Relaxed crystal structures

Mo2N (I41/amd), relaxed in PBE:
{"group": "I4_1/amd", "origin": 2, "cell": {"a": 4.249, "c": 8.051}, "sites": [["Mo", "8e", 0, 0.25, 0.1352], ["N", "4a", 0, 0.75, 0.125]]}

TaMoN (P4/nmm), relaxed in PBE:
{"group": "P4/nmm", "origin": 2, "cell": {"a": 3.092, "c": 7.833}, "sites": [["Mo", "2c", 0.25, 0.25, 0.0969], ["N", "2c", 0.25, 0.25, 0.3755], ["Ta", "2c", 0.25, 0.25, 0.6651]]}

TiMo2N3 (P-3m1), relaxed in PBE:
{"group": "P-3m1", "cell": {"a": 2.982, "c": 7.742}, "sites": [["Ti", "1a", 0, 0, 0], ["N", "2d", "1/3", "2/3", 0.1521], ["Mo", "2d", "2/3", "1/3", 0.3182], ["N", "1b", 0, 0, 0.5]]}

TiMo2N3 (P63/mmc), relaxed in PBE:
{"group": "P6_3/mmc", "cell": {"a": 2.918, "c": 16.204}, "sites": [["Ti", "2a", 0, 0, 0], ["N", "4f", "1/3", "2/3", 0.0824], ["Mo", "4f", "2/3", "1/3", 0.1624], ["N", "2c", "1/3", "2/3", 0.25]]}

TiMo2N3 (P63/mmc), relaxed in PBE:
{"group": "P6_3/mmc", "cell": {"a": 2.871, "c": 16.809}, "sites": [["Ti", "2a", 0, 0, 0], ["N", "4f", "1/3", "2/3", 0.0842], ["Mo", "4e", 0, 0, 0.1652], ["N", "2c", "1/3", "2/3", 0.25]]}

VMo3N4 (P63mc), relaxed in PBE:
{"group": "P6_3mc", "cell": {"a": 5.689, "c": 5.578}, "sites": [["V", "2a", 0, 0, 0], ["Mo", "6c", 0.4924, 0.5076, -0.0066], ["N", "2b", "1/3", "2/3", 0.2584], ["N", "6c", 0.8381, 0.1619, 0.2407]]}

TaMo2N3 (P-6m2), relaxed in PBE:
{"group": "P-6m2", "cell": {"a": 2.894, "c": 8.585}, "sites": [["Ta", "1a", 0, 0, 0], ["N", "2h", "1/3", "2/3", 0.1644], ["Mo", "2g", 0, 0, 0.3365], ["N", "1f", "2/3", "1/3", 0.5]]}

TaMo2N3 (Pmn21), relaxed in PBE:
{"group": "Pmn2_1", "cell": {"a": 2.897, "b": 8.559, "c": 5.044}, "sites": [["Ta", "2a", 0, 0.0006, 0], ["Mo", "2a", 0, 0.3364, 0.0226], ["Mo", "2a", 0, 0.664, 0.9777], ["N", "2a", 0, 0.1616, 0.3332], ["N", "2a", 0, 0.4907, 0.6667], ["N", "2a", 0, 0.8312, 0.3331]]}

VMo2N3 (Pmn21), relaxed in PBE:
{"group": "Pmn2_1", "cell": {"a": 2.816, "b": 8.371, "c": 4.882}, "sites": [["V", "2a", 0, 0.0002, 0], ["Mo", "2a", 0, 0.3285, 0.0126], ["Mo", "2a", 0, 0.671, 0.9882], ["N", "2a", 0, 0.1504, 0.3342], ["N", "2a", 0, 0.495, 0.6665], ["N", "2a", 0, 0.844, 0.3329]]}

MoN (P63/mmc), relaxed in PBE:
{"group": "P6_3/mmc", "cell": {"a": 2.858, "c": 5.687}, "sites": [["Mo", "2a", 0, 0, 0], ["N", "2c", "1/3", "2/3", 0.25]]}

Be2Mo3N4 (P-3m1), relaxed in PBE:
{"group": "P-3m1", "cell": {"a": 2.869, "c": 11.234}, "sites": [["Mo", "1a", 0, 0, 0], ["N", "2d", "1/3", "2/3", 0.1273], ["Mo", "2c", 0, 0, 0.2489], ["N", "2d", "2/3", "1/3", 0.4], ["Be", "2d", "1/3", "2/3", 0.4327]]}

CoMo3N4 (P-3m1), relaxed in PBE:
{"group": "P-3m1", "cell": {"a": 2.863, "c": 11.018}, "sites": [["Co", "1a", 0, 0, 0], ["N", "2d", "1/3", "2/3", 0.1227], ["Mo", "2c", 0, 0, 0.241], ["N", "2d", "1/3", "2/3", 0.3665], ["Mo", "1b", 0, 0, 0.5]]}

CoMo3N4 (P-3m1), no spin, relaxed in PBE:
{"group": "P-3m1", "cell": {"a": 2.86, "c": 10.84}, "sites": [["Co", "1a", 0, 0, 0], ["N", "2d", "1/3", "2/3", 0.1129], ["Mo", "2c", 0, 0, 0.2365], ["N", "2d", "1/3", "2/3", 0.3641], ["Mo", "1b", 0, 0, 0.5]]}

MoN (P-6m2), relaxed in PBE:
{"group": "P-6m2", "cell": {"a": 2.872, "c": 2.849}, "sites": [["Mo", "1a", 0, 0, 0], ["N", "1d", "1/3", "2/3", 0.5]]}
